Relaxed surfaces of KCu3Rh6O12 (P-62m)

Miller indices refer to the conventional cell with roughly a = 5.3 Å, c = 12.0 Å. A slab's termination, or an adsorbate's site, needn't be the most stable one. Unless it was free, the lattice is the bulk crystal's, which may come from another functional.

A (0001) slab (6 Cu, 2 K, 24 O and 12 Rh atoms), relaxed in r2SCAN:
44
Lattice="5.3229 0 0 0 9.2196 0 0 0 27.4478" pbc="T T F"
K 5.321 0 8.065
O 3.537 0 9.903
O 0.886 1.536 9.901
O 0.897 4.61 9.927
O 0.886 7.684 9.901
O 3.552 3.069 9.951
O 3.552 6.151 9.951
Rh 1.772 0 10.888
Rh 4.433 1.54 10.884
Rh 1.775 3.076 10.857
Rh 4.446 4.61 10.854
Rh 1.775 6.144 10.857
Rh 4.433 7.68 10.884
O 5.321 0 11.912
O 2.656 1.54 11.905
O 0.006 3.076 11.899
O 2.665 4.61 11.887
O 0.006 6.144 11.899
O 2.656 7.68 11.905
Cu 0.002 0 13.736
Cu 2.661 1.539 13.727
Cu 0 3.071 13.721
Cu 2.663 4.61 13.711
Cu 0 6.148 13.721
Cu 2.661 7.681 13.727
O 2.667 1.534 15.549
O 5.317 3.07 15.542
O 2.659 4.61 15.535
O 5.317 6.15 15.542
O 2.667 7.686 15.549
O 0.003 0 15.56
Rh 1.784 0 16.594
Rh 4.436 1.534 16.59
Rh 1.771 3.07 16.563
Rh 4.433 4.61 16.559
Rh 1.771 6.149 16.563
Rh 4.436 7.685 16.59
O 3.558 0 17.521
O 0.89 1.541 17.496
O 3.547 3.074 17.547
O 0.874 4.61 17.545
O 3.547 6.146 17.547
O 0.89 7.679 17.496
K 2.659 4.61 19.383

A (11-21) slab (12 Cu, 4 K, 48 O and 24 Rh atoms, net moment 0.1 μB), relaxed in r2SCAN with the first 32 atoms held:
88
Lattice="9.2196 0 0 4.6098 12.1821 0 0 0 26.3132" pbc="T T F"
Rh 6.149 8.431 11.451
Rh 9.22 8.431 11.454
Rh 12.291 8.431 11.451
K 4.61 5.219 11.642
O 3.076 2.932 12.037
O 6.143 2.932 12.037
O 9.22 2.931 12.043
O 4.61 9.239 12.542
O 7.683 9.242 12.543
O 10.756 9.242 12.543
Rh 1.539 1.813 12.696
Rh 4.61 1.812 12.7
Rh 7.681 1.813 12.696
Cu 4.61 11.019 12.94
Cu 7.683 11.019 12.94
Cu 10.756 11.019 12.94
O 3.076 7.119 12.974
O 6.143 7.119 12.974
O 9.22 7.118 12.98
O 3.073 0.614 13.338
O 6.146 0.614 13.338
O 9.22 0.617 13.339
Rh 7.681 7.85 14.048
Rh 10.758 7.85 14.048
Rh 4.61 7.849 14.052
K 9.22 4.637 14.239
O 4.61 2.349 14.64
O 1.533 2.351 14.634
O 7.686 2.351 14.634
O 6.146 8.661 15.14
O 9.22 8.658 15.139
O 12.293 8.661 15.14
O 9.22 8.195 7.917
O 6.149 8.345 7.882
O 12.29 8.345 7.882
Rh 4.61 8.898 8.846
Rh 7.686 8.903 8.854
Rh 10.753 8.903 8.854
K 9.22 5.684 9.103
O 1.527 3.443 9.51
O 4.61 3.403 9.508
O 7.693 3.443 9.51
O 6.139 9.823 9.92
O 9.22 9.824 9.92
O 12.3 9.823 9.92
Rh 3.066 2.447 10.122
Rh 6.153 2.447 10.122
Rh 9.22 2.444 10.141
O 4.61 7.667 10.401
O 7.684 7.667 10.393
O 10.755 7.667 10.393
Cu 6.139 11.562 10.454
Cu 9.22 11.567 10.457
Cu 12.3 11.562 10.454
O 1.542 1.178 10.72
O 4.61 1.186 10.728
O 7.677 1.178 10.72
Rh 3.07 1.228 15.304
Rh 6.15 1.228 15.304
Rh 9.22 1.229 15.304
O 4.61 6.563 15.62
O 7.688 6.565 15.609
O 10.751 6.565 15.609
Cu 9.22 10.398 15.742
Cu 6.147 10.394 15.755
Cu 12.292 10.394 15.755
O 1.54 0.038 15.97
O 4.61 0.042 15.964
O 7.68 0.038 15.97
K 4.61 4.02 16.583
Rh 3.066 7.395 16.666
Rh 6.154 7.395 16.666
Rh 9.22 7.389 16.662
O 9.22 1.712 17.235
O 3.081 1.786 17.248
O 6.138 1.786 17.248
O 4.61 8.146 17.685
O 7.685 8.151 17.684
O 10.755 8.151 17.684
Rh 1.543 0.6 17.871
Rh 4.61 0.582 17.868
Rh 7.677 0.6 17.871
Cu 4.61 9.941 17.906
Cu 7.683 9.94 17.916
Cu 10.756 9.94 17.916
O 4.61 11.659 18.467
O 7.679 11.655 18.48
O 10.76 11.655 18.48

A (11-20) slab (12 Cu, 4 K, 48 O and 24 Rh atoms), relaxed in r2SCAN with the first 34 atoms held:
88
Lattice="9.2196 0 0 0 11.8878 0 0 0 26.2059" pbc="T T F"
O 0 3.799 11.332
O 3.076 3.799 11.327
O 6.143 3.799 11.327
O 0 8.089 11.332
O 3.076 8.089 11.327
O 6.143 8.089 11.327
Rh 1.539 2.851 12.214
Rh 4.61 2.851 12.218
Rh 7.681 2.851 12.214
Rh 1.539 9.037 12.214
Rh 4.61 9.037 12.218
Rh 7.681 9.037 12.214
Cu 0 0 13.103
Cu 3.073 0 13.103
Cu 6.146 0 13.103
O 0 1.824 13.103
O 3.073 1.821 13.103
O 6.146 1.821 13.103
K 0 5.944 13.103
O 0 10.064 13.103
O 3.073 10.067 13.103
O 6.146 10.067 13.103
O 1.533 3.799 13.988
O 4.61 3.799 13.994
O 7.686 3.799 13.988
O 1.533 8.089 13.988
O 4.61 8.089 13.994
O 7.686 8.089 13.988
Rh 0 2.851 14.88
Rh 3.071 2.851 14.876
Rh 6.149 2.851 14.876
Rh 0 9.037 14.88
Rh 3.071 9.037 14.876
Rh 6.149 9.037 14.876
K 0 5.944 8.238
O 4.61 3.719 8.753
O 1.528 3.765 8.752
O 7.692 3.765 8.752
O 1.528 8.122 8.752
O 7.692 8.122 8.752
O 4.61 8.169 8.753
Rh 0 2.913 9.579
Rh 3.066 2.916 9.561
Rh 6.153 2.916 9.561
Rh 0 8.975 9.579
Rh 3.066 8.972 9.561
Rh 6.153 8.972 9.561
O 1.545 1.809 10.421
O 4.61 1.816 10.425
O 7.675 1.809 10.421
O 1.545 10.079 10.421
O 4.61 10.071 10.425
O 7.675 10.079 10.421
K 4.61 5.944 10.48
Cu 1.543 0 10.562
Cu 4.61 0 10.56
Cu 7.676 0 10.562
K 4.61 5.944 15.75
O 1.54 1.825 15.783
O 4.61 1.827 15.773
O 7.679 1.825 15.783
O 1.54 10.063 15.783
O 4.61 10.061 15.773
O 7.679 10.063 15.783
Cu 1.536 0 15.986
Cu 4.61 0 15.972
Cu 7.684 0 15.986
O 0 3.716 16.67
O 3.083 3.778 16.668
O 6.136 3.778 16.668
O 3.083 8.11 16.669
O 6.136 8.11 16.669
O 0 8.172 16.67
Rh 4.61 2.747 17.525
Rh 1.541 2.769 17.525
Rh 7.678 2.769 17.525
Rh 1.541 9.12 17.526
Rh 4.61 9.142 17.525
Rh 7.678 9.12 17.526
Cu 0 0 18.18
Cu 3.066 0 18.199
Cu 6.154 0 18.199
O 0 1.799 18.35
O 3.068 1.799 18.363
O 6.152 1.799 18.363
O 0 10.089 18.351
O 3.068 10.09 18.363
O 6.152 10.09 18.363

A (11-22) slab (15 Cu, 5 K, 60 O and 30 Rh atoms, net moment 2.8 μB), relaxed in r2SCAN with the first 44 atoms held:
110
Lattice="9.2196 0 0 0 13.0251 0 0 0 29.1953" pbc="T T F"
O 0 5.931 12.643
O 3.076 5.933 12.638
O 6.143 5.933 12.638
O 1.537 8.1 12.638
O 4.61 8.097 12.637
O 7.683 8.1 12.638
O 1.533 0.93 13.314
O 4.61 0.928 13.319
O 7.686 0.93 13.314
K 0 3.25 13.383
Cu 1.537 9.762 13.383
Cu 4.61 9.762 13.383
Cu 7.683 9.762 13.383
Rh 0 12.725 13.74
Rh 3.071 12.727 13.737
Rh 6.149 12.727 13.737
Rh 1.539 6.436 13.836
Rh 4.61 6.434 13.839
Rh 7.681 6.436 13.836
O 1.537 11.424 14.127
O 4.61 11.427 14.128
O 7.683 11.424 14.127
O 1.533 4.846 15.067
O 4.61 4.843 15.072
O 7.686 4.846 15.067
O 0 7.01 15.066
O 3.073 7.013 15.068
O 6.146 7.013 15.068
O 0 12.865 15.748
O 3.076 12.867 15.743
O 6.143 12.867 15.743
K 4.61 2.162 15.812
Cu 0 8.674 15.812
Cu 3.073 8.674 15.812
Cu 6.146 8.674 15.812
Rh 1.539 11.639 16.166
Rh 4.61 11.638 16.169
Rh 7.681 11.639 16.166
Rh 0 5.347 16.268
Rh 3.071 5.348 16.265
Rh 6.149 5.348 16.265
O 0 10.339 16.557
O 3.073 10.336 16.556
O 6.146 10.336 16.556
O 0 7.878 7.919
O 3.071 8.129 7.896
O 6.149 8.129 7.896
K 0 5.332 8.888
Rh 1.532 8.492 8.951
Rh 4.61 8.492 8.954
Rh 7.688 8.492 8.951
O 1.546 6.994 10.234
O 4.61 6.98 10.239
O 7.674 6.994 10.234
O 0 9.203 10.174
O 3.079 9.201 10.184
O 6.14 9.201 10.184
O 3.081 1.941 10.929
O 6.138 1.941 10.929
O 0 1.951 10.928
Cu 0 10.805 11.045
Cu 3.076 10.8 11.048
Cu 6.143 10.8 11.048
Rh 1.54 0.846 11.34
Rh 7.68 0.846 11.34
K 4.61 4.201 11.269
Rh 4.61 0.833 11.352
Rh 0 7.543 11.423
Rh 3.078 7.539 11.417
Rh 6.142 7.539 11.417
O 0 12.516 11.675
O 3.067 12.508 11.673
O 6.153 12.508 11.673
O 3.078 3.771 17.539
O 6.141 3.771 17.539
O 1.532 5.922 17.502
O 4.61 5.923 17.506
O 7.687 5.922 17.502
O 0 3.764 17.551
K 0 1.081 18.028
O 1.529 11.806 18.181
O 4.61 11.779 18.167
O 7.69 11.806 18.181
Cu 1.534 7.509 18.432
Cu 4.61 7.519 18.422
Cu 7.685 7.509 18.432
Rh 0 10.562 18.599
Rh 3.073 10.579 18.599
Rh 6.146 10.579 18.599
Rh 1.545 4.375 18.736
Rh 4.61 4.37 18.733
Rh 7.675 4.375 18.736
O 1.539 9.256 19.003
O 4.61 9.265 19.001
O 7.681 9.256 19.003
O 0 4.909 19.879
O 3.075 4.924 19.878
O 6.145 4.924 19.878
Cu 0 6.615 20.471
Cu 3.076 6.625 20.472
Cu 6.144 6.625 20.472
O 0 10.648 20.595
O 3.073 10.645 20.593
O 6.147 10.645 20.593
Rh 1.537 9.415 20.979
Rh 4.61 9.417 20.98
Rh 7.683 9.415 20.979
O 0 8.194 21.347
O 3.074 8.199 21.352
O 6.145 8.199 21.352
